Relaxed structures from a DFT study of interstitial O in amorphous In-Ga-Zn oxide (In:Ga:Zn = 5:1:3)

They can include metastable forms and reference structures, such as a clean host or a free molecule. Learned potentials proposed many of the starting structures, and made any amorphous part.

A periodic cell (Ga8In40O96Zn24), relaxed in r2SCAN:
168
Lattice="13.0195 0 0 0 13.0195 0 0 0 13.0195" pbc="T T T"
O 10.797 10.545 0.027
Zn 6.906 12.399 0.006
In 1.06 1.128 0.175
In 12.757 6.375 0.179
O 0.533 8.455 0.185
O 5.436 0.79 0.287
O 6.959 8.114 0.428
In 2.745 8.777 0.365
O 9.454 2.437 0.51
O 11.043 7.381 0.487
In 8.957 7.502 0.457
O 12.076 0.572 0.586
In 11.496 2.884 0.729
In 7.869 4.006 0.708
In 3.753 12.383 0.718
O 5.728 4.485 0.832
In 5.435 6.762 0.936
Ga 6.173 9.735 0.886
O 2.437 10.819 0.883
O 0.496 2.859 1.178
In 1.909 4.355 1.19
In 11.83 9.213 1.355
Zn 9.288 10.864 1.438
Zn 9.089 0.724 1.497
O 4.669 8.886 1.529
O 7.321 10.965 1.686
O 2.401 0.864 1.788
O 9.628 9.031 1.998
O 0.351 5.705 2.068
Zn 5.589 0.951 2.23
Zn 12.119 12.647 2.306
O 2.166 8.457 2.518
O 12.836 10.83 2.528
O 10.157 12.371 2.474
O 10.972 3.692 2.585
O 8.79 6.325 2.622
O 4.761 12.252 2.603
O 7.56 0.649 2.68
O 7.853 3.899 2.737
O 3.118 4.904 2.701
Zn 1.794 10.537 2.674
In 5.088 4.394 2.969
O 5.669 6.419 2.962
Zn 0.825 7.303 3.225
O 12.079 8.342 3.329
Ga 1.743 1.562 3.389
O 5.467 2.408 3.402
Ga 9.542 4.59 3.369
O 0.093 0.7 3.595
In 10.083 7.714 3.587
In 3.977 8.718 3.567
In 12.527 4.55 3.734
In 6.494 11.565 3.663
O 1.184 3.268 3.939
Zn 7.316 6.353 3.886
In 7.61 2.207 3.997
O 10.8 5.779 4.243
O 5.723 9.69 4.298
O 2.826 10.591 4.322
Zn 9.683 12.084 4.297
In 12.439 10.164 4.523
Zn 3.734 12.272 4.609
O 2.922 1.098 4.767
In 2.417 4.709 4.837
O 0.829 6.098 4.781
O 9.156 3.425 4.87
O 4.406 4.235 5.086
O 7.985 11.997 5.082
O 10.51 10.536 5.221
O 5.532 12.86 5.225
O 4.122 7.463 5.26
Ga 12.761 0.438 5.363
O 9.065 7.829 5.409
O 10.869 0.519 5.52
In 4.809 1.971 5.482
O 0.762 9.044 5.572
O 6.98 5.687 5.66
O 0.18 11.745 5.78
O 6.833 2.344 5.89
O 11.779 3.863 5.873
Zn 10.404 2.38 5.951
Zn 5.014 5.891 6.039
Zn 10.816 5.674 6.161
In 5.212 9.008 6.233
Zn 0.549 7.322 6.311
In 1.867 10.514 6.506
O 0.525 1.612 6.562
Ga 6.922 12.29 6.606
In 7.83 3.978 6.662
In 10.256 8.832 6.758
O 3.153 12.168 6.784
O 1.597 4.41 6.885
Zn 7.974 6.98 6.915
Ga 0.108 3.373 7.016
In 10.641 12.041 7.045
O 11.667 7.185 7.09
O 6.164 10.673 7.219
In 2.361 0.947 7.272
O 9.286 5.37 7.342
O 3.92 2.265 7.366
O 3.549 9.546 7.428
O 6.303 7.797 7.536
O 9.33 2.546 7.605
O 11.331 10.195 7.737
O 8.712 12.194 7.781
O 6.259 0.438 7.886
O 4.409 5.49 7.865
Zn 4.45 11.328 7.979
O 1.267 7.548 8.143
Zn 7.779 1.57 8.302
O 8.853 8.395 8.307
In 2.143 5.597 8.536
O 11.999 12.792 8.457
O 12.174 3.126 8.616
O 6.852 3.494 8.6
Zn 7.006 9.412 8.597
In 10.312 4.105 8.739
In 4.717 3.568 8.803
O 1.453 10.607 8.797
In 12.34 7.205 9.163
O 1.722 0.721 9.307
In 5.354 6.839 9.305
In 2.799 8.819 9.302
In 12.403 10.893 9.303
Ga 8.565 11.907 9.635
Zn 5.63 0.379 9.701
In 12.544 1.321 9.671
O 0.293 5.473 9.672
O 7.427 6.373 9.705
O 2.781 3.959 9.794
O 10.476 6.152 9.836
Ga 8.979 7.338 9.831
O 5.04 8.88 9.779
O 3.218 6.828 9.938
O 4.335 11.872 9.86
O 7.296 10.669 10.032
O 7.82 0.579 10.114
O 4.759 1.973 10.421
O 12.126 8.949 10.364
O 10.206 11.34 10.368
O 9.324 3.652 10.508
In 7.332 4.466 10.48
In 2.23 11.82 10.451
In 2.642 2.063 10.718
O 5.27 4.94 10.667
Zn 5.483 10.447 10.793
O 10.936 1.176 11.05
Zn 0.237 4.212 11.091
O 0.075 11.606 11.225
O 0.591 2.283 11.303
Zn 10.353 9.601 11.266
O 2.408 9.684 11.258
O 9.132 8.211 11.423
In 8.95 1.693 11.503
In 3.308 5.378 11.486
Zn 10.167 5.187 11.579
Zn 0.466 9.63 11.664
O 2.604 0.228 12.035
O 7.199 2.936 12.001
In 11.138 12.38 12.059
In 5.178 2.74 12.445
O 11.74 4.544 12.413
O 1.359 5.339 12.385
O 3.21 3.366 12.587
O 8.555 5.571 12.589
O 5.527 11.011 12.666
O 8.756 12.854 12.777
O 3.689 6.895 12.911

A periodic cell (Ga8In40O96Zn24), relaxed in r2SCAN:
168
Lattice="13.0195 0 0 0 13.0195 0 0 0 13.0195" pbc="T T T"
O 6.974 8.125 0.045
In 12.726 6.341 0.198
O 0.684 8.256 0.183
In 1.515 1.395 0.303
O 9.658 2.579 0.26
In 8.981 7.525 0.339
O 5.178 0.835 0.395
O 11.055 7.48 0.394
In 2.775 8.62 0.447
In 11.737 2.787 0.493
In 3.877 12.059 0.459
O 12.629 0.622 0.617
Ga 6.2 9.694 0.636
Zn 6.887 12.921 0.574
In 7.955 3.819 0.685
In 5.657 6.653 0.721
O 5.819 4.397 0.816
O 2.439 10.668 0.882
Zn 9.363 0.885 1.196
O 0.649 3.038 1.189
In 2.025 4.547 1.187
In 11.945 9.267 1.344
O 4.79 8.786 1.425
O 10.476 12.434 1.427
O 7.173 11.028 1.51
O 7.65 1.425 1.784
O 9.861 9.473 1.871
O 2.593 1.194 2.101
O 0.388 5.744 2.081
Zn 9.109 11.188 2.075
Zn 4.533 1.098 2.31
Zn 12.347 12.676 2.283
O 8.56 7.123 2.396
O 11.16 3.421 2.497
O 4.641 12.176 2.521
O 2.339 8.348 2.594
O 12.978 10.834 2.569
O 8.008 4.361 2.665
O 3.216 4.99 2.745
O 5.689 6.411 2.816
Zn 2.012 10.447 2.755
In 5.174 4.351 2.946
Zn 0.829 7.354 3.246
Ga 9.692 4.123 3.345
O 12.067 8.29 3.269
O 5.506 2.316 3.395
In 4.292 8.048 3.358
In 9.967 8.085 3.531
In 6.275 11.279 3.491
Zn 7.505 6.135 3.604
O 8.232 12.321 3.639
Ga 1.675 1.649 3.658
In 12.535 4.549 3.7
O 0.122 0.631 3.793
In 7.527 1.45 3.871
O 10.611 5.609 4.036
O 1.235 3.372 4.071
O 5.711 9.424 4.253
O 2.806 10.746 4.437
In 12.435 10.124 4.471
O 9.091 2.85 4.577
Zn 3.772 12.329 4.736
O 0.749 6.102 4.775
O 3.034 1.166 4.912
In 2.474 4.899 4.864
O 10.373 10.129 4.872
Zn 9.545 11.897 5.007
O 4.464 4.276 5.059
O 5.754 12.653 5.071
O 4.003 7.202 5.228
O 7.113 5.479 5.401
O 0.815 8.989 5.427
In 4.81 2.226 5.498
O 9.249 7.678 5.49
Ga 12.659 0.259 5.567
O 10.809 0.363 5.663
O 6.858 2.072 5.806
Zn 10.514 2.28 5.761
O 11.756 3.794 5.814
Zn 10.577 6.04 5.917
O 0.095 11.569 5.888
Zn 5.221 5.859 6.086
Zn 0.434 7.345 6.24
In 5.074 8.87 6.177
In 7.936 3.77 6.352
In 1.891 10.508 6.379
O 0.592 1.552 6.506
O 8.455 12.223 6.588
Ga 6.639 12.275 6.67
Zn 7.964 6.872 6.79
In 10.16 9.085 6.8
O 3.268 12.147 6.822
Ga 0.115 3.312 6.942
O 1.618 4.365 6.853
O 11.565 7.39 7.038
In 2.444 0.959 7.229
O 9.285 5.223 7.161
O 6.165 7.43 7.192
O 6.077 10.554 7.174
O 4.046 2.234 7.44
O 9.38 2.364 7.447
O 3.461 9.393 7.42
O 4.361 5.441 7.841
In 9.99 12.891 7.803
O 10.627 10.752 7.865
O 1.194 7.482 8.036
Zn 4.356 11.062 8.038
O 6.249 0.37 8.058
O 8.687 8.438 8.229
Zn 7.625 1.683 8.31
O 11.927 0.057 8.381
O 6.908 3.515 8.51
In 10.371 4.022 8.509
In 2.16 5.586 8.467
O 12.239 3.092 8.598
Zn 7.122 9.595 8.642
O 1.333 10.645 8.582
In 4.782 3.618 8.831
In 12.311 11.046 9.017
In 12.271 7.168 9.074
In 5.369 6.872 9.178
In 2.433 8.793 9.19
O 1.858 0.794 9.26
O 8.787 0.55 9.53
Zn 5.155 0.335 9.555
O 0.331 5.521 9.629
O 7.437 6.399 9.615
O 5.465 8.907 9.557
O 10.436 6.202 9.724
In 12.668 1.275 9.85
O 2.819 4.02 9.794
Ga 8.956 7.401 9.767
O 4.176 11.743 9.837
O 3.253 6.944 9.857
O 7.22 10.993 10.021
O 12.215 9.039 10.065
O 9.389 3.7 10.311
O 4.789 1.989 10.406
In 2.105 11.85 10.375
In 7.394 4.536 10.466
O 5.306 4.976 10.633
In 2.691 2.119 10.694
Zn 5.46 10.394 10.724
Ga 8.522 12.023 10.66
O 0.053 12.154 10.738
O 10.245 11.419 10.799
Zn 0.305 4.277 11.039
O 2.254 9.737 11.093
In 9.144 1.819 11.284
O 0.713 2.39 11.339
O 9.222 8.316 11.322
Zn 10.619 9.558 11.261
O 11.168 1.307 11.396
In 3.321 5.426 11.401
Zn 10.187 5.188 11.47
Zn 0.414 9.476 11.661
O 7.251 2.9 11.853
O 2.679 0.188 12.044
O 8.29 0.024 12.233
O 11.778 4.599 12.322
In 11.529 12.387 12.275
In 5.245 2.713 12.444
O 1.414 5.387 12.352
O 8.53 5.506 12.487
O 5.342 10.88 12.537
O 3.252 3.309 12.603
O 11.921 10.334 12.597
O 3.772 6.776 12.932

A periodic cell (Ga8In40O97Zn24), relaxed in r2SCAN:
169
Lattice="13.0195 0 0 0 13.0195 0 0 0 13.0195" pbc="T T T"
O 6.977 8.126 0.034
In 12.74 6.375 0.198
O 0.693 8.288 0.168
O 9.453 12.489 0.164
In 1.335 1.212 0.349
O 9.692 2.488 0.278
In 8.981 7.526 0.329
O 11.063 7.528 0.324
O 5.217 0.838 0.393
In 2.794 8.639 0.438
In 3.899 12.051 0.42
In 11.714 2.871 0.511
Ga 6.196 9.695 0.624
O 12.392 0.533 0.691
In 7.972 3.733 0.709
In 5.672 6.64 0.698
O 5.849 4.377 0.808
Zn 6.915 12.981 0.802
O 2.443 10.679 0.872
O 0.623 2.952 1.18
In 1.996 4.471 1.213
In 11.964 9.302 1.32
O 4.794 8.786 1.432
O 7.122 11.048 1.519
Zn 9.606 1.01 1.629
O 7.725 1.518 1.782
O 9.867 9.58 1.768
Zn 9.093 11.29 1.985
O 2.548 1.227 2.087
O 0.365 5.723 2.076
Zn 4.474 1.101 2.298
O 8.563 7.223 2.401
O 11.133 3.41 2.522
O 4.585 12.186 2.479
Zn 12.314 12.685 2.464
O 8.019 4.425 2.647
O 2.32 8.346 2.584
O 13.016 10.84 2.557
O 3.237 5.046 2.701
O 10.381 12.661 2.723
O 5.707 6.406 2.798
Zn 2.031 10.459 2.753
In 5.179 4.352 2.936
Zn 0.784 7.375 3.226
O 12.025 8.32 3.235
In 4.264 7.983 3.328
O 5.475 2.308 3.379
Ga 9.676 4.152 3.367
In 9.902 8.296 3.509
In 6.141 11.275 3.523
Zn 7.53 6.185 3.591
Ga 1.695 1.717 3.675
In 12.52 4.572 3.735
O 7.928 12.402 3.669
O 0.187 0.686 3.86
In 7.463 1.474 3.892
O 1.279 3.457 4.024
O 10.608 5.607 4.049
O 5.634 9.387 4.244
In 12.406 10.159 4.447
O 2.774 10.764 4.459
O 9.054 2.874 4.582
Zn 9.61 12.106 4.689
In 2.503 5.01 4.844
O 0.727 6.142 4.769
O 10.326 10.185 4.798
Zn 3.681 12.357 4.823
O 3.013 1.215 4.945
O 4.462 4.267 5.048
O 5.615 12.685 5.133
O 3.934 7.118 5.204
O 7.11 5.511 5.39
O 9.206 7.73 5.45
O 0.769 9.013 5.414
In 4.796 2.225 5.515
Ga 12.676 0.305 5.607
O 10.834 0.444 5.67
Zn 10.51 2.341 5.745
O 6.833 2.113 5.832
O 11.782 3.811 5.793
Zn 10.534 6.128 5.889
O 0.048 11.592 5.882
Zn 5.22 5.836 6.093
Zn 0.402 7.373 6.236
In 5 8.848 6.155
In 7.926 3.801 6.357
In 1.825 10.522 6.396
O 8.483 12.27 6.421
O 0.596 1.596 6.56
Ga 6.673 12.273 6.613
In 10.106 9.148 6.742
O 1.64 4.4 6.84
Zn 7.938 6.906 6.762
Ga 0.128 3.365 6.939
O 3.181 12.167 6.866
O 11.53 7.445 7.027
O 9.279 5.257 7.144
O 6.063 10.552 7.115
O 6.126 7.444 7.178
In 2.437 1.01 7.27
O 9.376 2.399 7.448
O 3.422 9.41 7.396
O 4.111 2.176 7.502
In 9.997 12.904 7.672
O 10.598 10.778 7.817
O 4.368 5.428 7.853
O 1.183 7.485 8.026
Zn 4.359 11.078 7.992
O 6.336 0.306 8.071
O 8.658 8.429 8.188
Zn 7.631 1.695 8.294
O 11.91 0.062 8.355
O 6.906 3.515 8.54
In 10.36 4.064 8.505
In 2.147 5.59 8.484
O 12.241 3.149 8.587
Zn 7.056 9.545 8.566
O 1.286 10.636 8.579
In 4.774 3.622 8.872
In 12.253 11.051 9.019
In 12.258 7.184 9.055
In 5.351 6.867 9.183
In 2.432 8.794 9.183
O 1.862 0.842 9.298
Zn 5.093 0.411 9.436
O 8.789 0.544 9.542
O 5.391 8.917 9.507
O 7.414 6.402 9.624
O 0.322 5.551 9.659
O 10.42 6.212 9.7
Ga 8.935 7.41 9.734
In 12.688 1.316 9.776
O 2.795 4.018 9.811
O 4.175 11.782 9.792
O 3.24 6.935 9.859
O 7.237 10.907 9.978
O 12.22 9.036 10.068
O 9.399 3.718 10.316
In 2.107 11.86 10.329
O 4.758 1.989 10.429
Ga 8.602 11.916 10.446
In 7.399 4.534 10.492
O 10.31 11.338 10.623
O 5.31 4.955 10.661
Zn 5.443 10.41 10.676
O 0.071 12.176 10.704
In 2.666 2.144 10.796
Zn 0.298 4.283 11.052
O 2.262 9.762 11.07
O 11.175 1.304 11.28
In 9.188 1.829 11.275
O 9.204 8.305 11.3
Zn 10.641 9.497 11.284
O 0.668 2.38 11.377
In 3.312 5.419 11.427
Zn 10.176 5.231 11.461
Zn 0.426 9.506 11.645
O 7.289 2.829 11.846
O 2.63 0.187 12.077
In 11.506 12.397 12.128
O 8.348 12.847 12.237
O 11.762 4.641 12.325
In 5.261 2.72 12.443
O 1.407 5.37 12.388
O 8.522 5.47 12.507
O 5.299 10.819 12.495
O 3.29 3.38 12.604
O 11.914 10.375 12.574
O 3.804 6.823 12.885

A periodic cell (Ga8In40O97Zn24), relaxed in HSE06:
169
Lattice="13.0195 0 0 0 13.0195 0 0 0 13.0195" pbc="T T T"
O 6.997 8.127 0.081
O 9.449 12.5 0.139
In 12.747 6.377 0.207
O 0.707 8.282 0.18
In 1.307 1.178 0.335
O 9.7 2.492 0.268
In 8.995 7.496 0.341
O 11.075 7.521 0.339
O 5.205 0.864 0.37
In 3.908 12.046 0.406
In 11.702 2.905 0.524
In 2.798 8.615 0.486
Ga 6.214 9.704 0.65
O 12.386 0.5 0.68
In 7.974 3.742 0.696
In 5.666 6.66 0.704
O 5.854 4.394 0.799
Zn 6.89 12.998 0.817
O 2.482 10.656 0.876
O 0.617 2.934 1.126
In 1.982 4.446 1.172
In 11.967 9.292 1.322
O 4.814 8.782 1.445
O 7.144 11.06 1.538
Zn 9.592 1.003 1.619
O 7.723 1.539 1.774
O 9.892 9.571 1.786
Zn 9.114 11.277 1.935
O 2.512 1.204 2.074
O 0.366 5.702 2.068
Zn 4.445 1.116 2.277
O 8.584 7.226 2.417
O 4.636 12.209 2.433
O 11.135 3.419 2.519
Zn 12.293 12.665 2.461
O 8.041 4.429 2.625
O 2.35 8.335 2.604
O 13.009 10.821 2.564
O 3.188 4.95 2.692
O 10.359 12.645 2.717
O 5.68 6.399 2.79
Zn 2.023 10.464 2.755
In 5.141 4.36 2.908
Zn 0.799 7.36 3.224
O 12.031 8.312 3.235
O 5.45 2.333 3.358
Ga 9.679 4.154 3.368
In 4.304 8.044 3.355
In 9.913 8.302 3.518
In 6.154 11.326 3.537
Zn 7.514 6.175 3.571
Ga 1.674 1.681 3.667
In 12.507 4.574 3.736
O 7.904 12.478 3.705
O 0.174 0.653 3.866
In 7.446 1.525 3.874
O 1.217 3.408 4.027
O 10.617 5.593 4.059
O 5.655 9.454 4.263
In 12.406 10.146 4.45
O 2.762 10.796 4.458
O 9.046 2.882 4.574
Zn 9.592 12.11 4.687
In 2.452 4.907 4.834
O 0.753 6.12 4.763
O 10.337 10.176 4.813
O 3.014 1.234 4.929
Zn 3.676 12.37 4.871
O 4.428 4.296 5.031
O 4.01 7.217 5.217
O 5.601 12.675 5.16
O 7.102 5.515 5.39
O 0.774 9.014 5.411
In 4.776 2.26 5.499
O 9.224 7.733 5.456
Ga 12.673 0.288 5.615
O 10.833 0.434 5.692
O 6.803 2.161 5.794
Zn 10.485 2.328 5.752
O 11.775 3.79 5.79
Zn 10.531 6.125 5.898
O 0.045 11.576 5.875
Zn 5.202 5.866 6.083
Zn 0.421 7.372 6.23
In 5.038 8.881 6.178
In 7.917 3.814 6.35
In 1.826 10.521 6.388
O 8.48 12.258 6.452
O 0.594 1.575 6.573
Ga 6.67 12.282 6.632
O 1.616 4.387 6.846
Zn 7.937 6.91 6.755
In 10.119 9.129 6.753
Ga 0.108 3.344 6.94
O 3.153 12.184 6.883
O 11.546 7.44 7.029
O 9.274 5.254 7.145
O 6.064 10.569 7.149
O 6.141 7.461 7.197
In 2.437 1.026 7.287
O 9.342 2.43 7.435
O 3.431 9.427 7.401
O 4.075 2.229 7.467
In 10.01 12.845 7.679
O 10.626 10.748 7.822
O 4.372 5.434 7.854
O 1.195 7.471 8.025
Zn 4.344 11.095 7.996
O 6.313 0.342 8.065
O 8.675 8.433 8.206
Zn 7.641 1.697 8.296
O 11.899 0.042 8.376
O 6.888 3.513 8.544
In 10.342 4.056 8.496
In 2.152 5.582 8.48
O 12.209 3.132 8.579
Zn 7.067 9.548 8.593
O 1.282 10.632 8.558
In 4.766 3.626 8.864
In 12.267 7.172 9.048
In 12.274 11.034 9.016
In 5.359 6.866 9.178
In 2.426 8.79 9.165
O 1.867 0.841 9.306
Zn 5.123 0.395 9.484
O 8.796 0.545 9.547
O 5.425 8.896 9.541
O 0.325 5.542 9.637
O 7.418 6.393 9.642
O 10.429 6.206 9.689
Ga 8.94 7.397 9.741
In 12.682 1.31 9.771
O 2.801 4.025 9.812
O 3.244 6.937 9.845
O 4.175 11.78 9.806
O 7.234 10.94 9.987
O 12.229 9.015 10.064
O 9.392 3.716 10.307
In 2.105 11.858 10.315
O 4.747 1.995 10.427
In 7.389 4.519 10.466
Ga 8.605 11.93 10.464
O 10.299 11.325 10.636
O 5.308 4.955 10.651
Zn 5.45 10.404 10.688
O 0.075 12.157 10.695
In 2.664 2.152 10.796
Zn 0.304 4.29 11.05
O 2.249 9.775 11.025
O 11.171 1.277 11.263
In 9.203 1.836 11.27
O 0.67 2.376 11.348
O 9.221 8.273 11.314
Zn 10.648 9.483 11.278
Zn 10.181 5.228 11.449
In 3.32 5.437 11.414
Zn 0.435 9.498 11.651
O 7.293 2.844 11.841
O 2.619 0.174 12.085
In 11.511 12.381 12.109
O 8.365 12.855 12.248
O 11.771 4.651 12.327
In 5.264 2.741 12.428
O 1.414 5.387 12.38
O 8.552 5.467 12.526
O 5.324 10.822 12.514
O 3.299 3.4 12.584
O 11.917 10.366 12.579
O 3.814 6.835 12.876

A periodic cell (Ga8In40O96Zn24), relaxed in HSE06:
168
Lattice="13.0195 0 0 0 13.0195 0 0 0 13.0195" pbc="T T T"
O 6.989 8.117 0.079
In 12.726 6.348 0.216
O 0.699 8.252 0.198
In 1.489 1.349 0.3
O 9.648 2.599 0.253
In 8.995 7.508 0.343
O 5.163 0.853 0.376
O 11.066 7.494 0.41
In 11.727 2.799 0.485
In 2.779 8.593 0.499
In 3.889 12.048 0.451
O 12.614 0.605 0.614
Ga 6.207 9.688 0.645
Zn 6.871 12.932 0.589
In 7.964 3.874 0.652
In 5.65 6.667 0.728
O 5.83 4.418 0.808
O 2.476 10.641 0.887
O 0.648 3.019 1.128
Zn 9.355 0.908 1.185
In 2.009 4.522 1.161
O 4.808 8.772 1.444
In 11.942 9.272 1.352
O 10.461 12.45 1.422
O 7.172 11.025 1.514
O 7.64 1.381 1.812
O 9.888 9.504 1.914
O 2.568 1.184 2.093
O 0.384 5.723 2.08
Zn 9.102 11.206 2.079
Zn 4.515 1.105 2.295
Zn 12.328 12.666 2.287
O 8.585 7.144 2.407
O 11.174 3.401 2.489
O 4.671 12.188 2.488
O 8.046 4.367 2.63
O 2.362 8.334 2.621
O 12.974 10.824 2.58
O 3.184 4.93 2.727
O 5.678 6.397 2.811
Zn 2.011 10.448 2.759
In 5.142 4.354 2.921
Zn 0.831 7.339 3.247
Ga 9.705 4.092 3.336
O 12.066 8.286 3.273
O 5.484 2.336 3.381
In 4.324 8.072 3.376
In 9.965 8.123 3.542
In 6.277 11.29 3.487
Zn 7.511 6.118 3.576
Ga 1.666 1.624 3.658
In 12.524 4.539 3.704
O 8.227 12.307 3.667
O 0.117 0.61 3.804
In 7.504 1.441 3.873
O 10.619 5.563 4.048
O 1.202 3.342 4.056
O 5.716 9.458 4.269
O 2.797 10.784 4.437
In 12.439 10.111 4.475
O 9.077 2.825 4.557
O 0.762 6.082 4.775
Zn 3.781 12.345 4.774
O 3.041 1.185 4.904
In 2.436 4.834 4.856
O 10.392 10.12 4.911
O 4.432 4.297 5.043
Zn 9.541 11.886 5.034
O 5.763 12.641 5.074
O 4.052 7.26 5.236
O 7.113 5.473 5.394
O 0.824 8.992 5.424
In 4.794 2.263 5.486
O 9.267 7.681 5.494
Ga 12.662 0.244 5.579
O 10.816 0.345 5.694
O 6.831 2.097 5.777
Zn 10.493 2.257 5.757
O 11.76 3.748 5.806
Zn 10.566 6.047 5.913
O 0.093 11.555 5.883
Zn 5.21 5.874 6.078
Zn 0.446 7.348 6.235
In 5.098 8.884 6.197
In 7.935 3.77 6.329
In 1.895 10.512 6.366
O 0.602 1.53 6.524
O 8.457 12.221 6.617
Ga 6.64 12.274 6.678
Zn 7.963 6.869 6.779
In 10.174 9.069 6.822
O 3.255 12.164 6.828
Ga 0.103 3.289 6.947
O 1.598 4.353 6.859
O 11.575 7.39 7.042
In 2.451 0.97 7.249
O 9.285 5.21 7.153
O 6.173 7.432 7.198
O 6.077 10.562 7.19
O 4.034 2.258 7.423
O 9.345 2.386 7.427
O 3.463 9.406 7.417
O 4.355 5.446 7.837
In 9.998 12.842 7.829
O 10.645 10.729 7.893
O 1.198 7.472 8.036
Zn 4.345 11.072 8.037
O 6.241 0.377 8.053
O 8.7 8.44 8.242
Zn 7.627 1.68 8.299
O 11.916 0.046 8.411
O 6.885 3.509 8.504
In 10.351 4.001 8.491
In 2.157 5.582 8.465
O 12.211 3.078 8.593
O 1.335 10.652 8.555
Zn 7.131 9.598 8.662
In 4.766 3.63 8.823
In 12.34 11.037 9.011
In 12.276 7.161 9.071
In 5.37 6.873 9.173
In 2.423 8.793 9.17
O 1.875 0.802 9.275
O 8.8 0.553 9.53
Zn 5.154 0.349 9.558
O 0.333 5.521 9.62
O 7.443 6.395 9.62
O 5.488 8.893 9.57
O 10.443 6.206 9.711
O 2.819 4.031 9.795
O 3.251 6.951 9.842
Ga 8.96 7.395 9.775
O 4.175 11.755 9.836
In 12.661 1.272 9.859
O 7.222 11.008 10.033
O 12.226 9.029 10.061
O 9.378 3.698 10.294
O 4.776 2.004 10.405
In 7.379 4.523 10.416
In 2.105 11.856 10.365
O 5.303 4.997 10.602
In 2.689 2.139 10.705
Zn 5.459 10.401 10.718
Ga 8.512 12.042 10.678
O 0.054 12.151 10.731
O 10.219 11.42 10.85
O 2.236 9.762 11.04
Zn 0.316 4.292 11.05
In 9.148 1.829 11.283
O 0.714 2.388 11.321
O 9.241 8.3 11.331
Zn 10.631 9.556 11.259
O 11.163 1.304 11.403
Zn 10.198 5.186 11.443
In 3.327 5.446 11.39
Zn 0.427 9.47 11.671
O 7.249 2.938 11.847
O 2.67 0.175 12.058
O 8.26 0.066 12.224
O 11.784 4.613 12.328
In 11.53 12.379 12.271
In 5.251 2.725 12.437
O 1.423 5.409 12.357
O 8.569 5.528 12.49
O 5.338 10.857 12.543
O 3.277 3.348 12.577
O 11.936 10.334 12.607
O 3.792 6.803 12.907
